Relaxed point defects in InSe (P-6m2)

Each is one defect in a periodic cell, named by the atoms that it adds and removes. Nearby atoms may have rearranged, and its site needn't be the most stable one. Unless it was free, the lattice is the bulk crystal's, which may come from another functional.

One In vacancy (In35Se36), relaxed in r2SCAN+rVV10:
71
Lattice="-12.0569 0 0 6.0284 -10.4416 0 0 0 16.8363" pbc="T T T"
In -6.028 -10.426 1.39
In -2.027 -10.432 1.387
In 2.027 -10.432 1.387
In -8.025 -6.969 1.39
In -4.032 -6.969 1.39
In 0 -6.957 1.386
In -6.028 -3.5 1.387
In -2.006 -3.482 1.386
In 2.006 -3.482 1.386
Se 0 -9.283 2.639
Se -8.036 -2.319 2.639
Se -4.021 -2.319 2.639
Se -4.024 -9.279 2.679
Se 4.024 -9.279 2.679
Se -6.028 -5.806 2.679
Se -2.017 -5.805 2.652
Se 2.017 -5.805 2.652
Se 0 -2.312 2.652
Se 0 -6.945 5.711
Se -6.028 -3.476 5.729
Se -1.996 -3.489 5.711
Se 1.996 -3.489 5.711
Se -8.034 -0.002 5.729
Se -4.023 -0.002 5.729
Se -6.028 -10.143 6.309
Se -7.779 -7.111 6.309
Se -4.278 -7.111 6.309
In -1.974 -8.135 7.023
In 1.974 -8.135 7.023
In -8.044 -4.603 7.023
In -4.013 -4.603 7.023
In 0 -4.641 7.003
In -10.018 -1.184 7.023
In -6.028 -1.16 7.004
In -2.039 -1.184 7.023
In -6.028 -8.121 8.409
In -1.973 -8.135 9.796
In 1.973 -8.135 9.796
In -8.044 -4.603 9.796
In -4.013 -4.603 9.796
In 0 -4.641 9.815
In -10.018 -1.185 9.796
In -6.028 -1.16 9.815
In -2.039 -1.185 9.796
Se -6.028 -10.143 10.508
Se -7.779 -7.111 10.508
Se -4.278 -7.111 10.508
Se 0 -6.945 11.109
Se -6.028 -3.476 11.09
Se -1.996 -3.489 11.109
Se 1.996 -3.489 11.109
Se -8.034 -0.002 11.09
Se -4.023 -0.002 11.09
Se -4.023 -9.279 14.138
Se 4.023 -9.279 14.138
Se -6.028 -5.806 14.138
Se 0 -9.284 14.176
Se -2.017 -5.805 14.163
Se 2.017 -5.805 14.163
Se -8.036 -2.319 14.176
Se -4.021 -2.319 14.176
Se 0 -2.311 14.163
In -6.028 -10.426 15.427
In -2.026 -10.432 15.429
In 2.026 -10.432 15.429
In -8.025 -6.969 15.427
In -4.032 -6.969 15.427
In 0 -6.957 15.428
In -6.028 -3.499 15.429
In -2.006 -3.482 15.428
In 2.006 -3.482 15.428
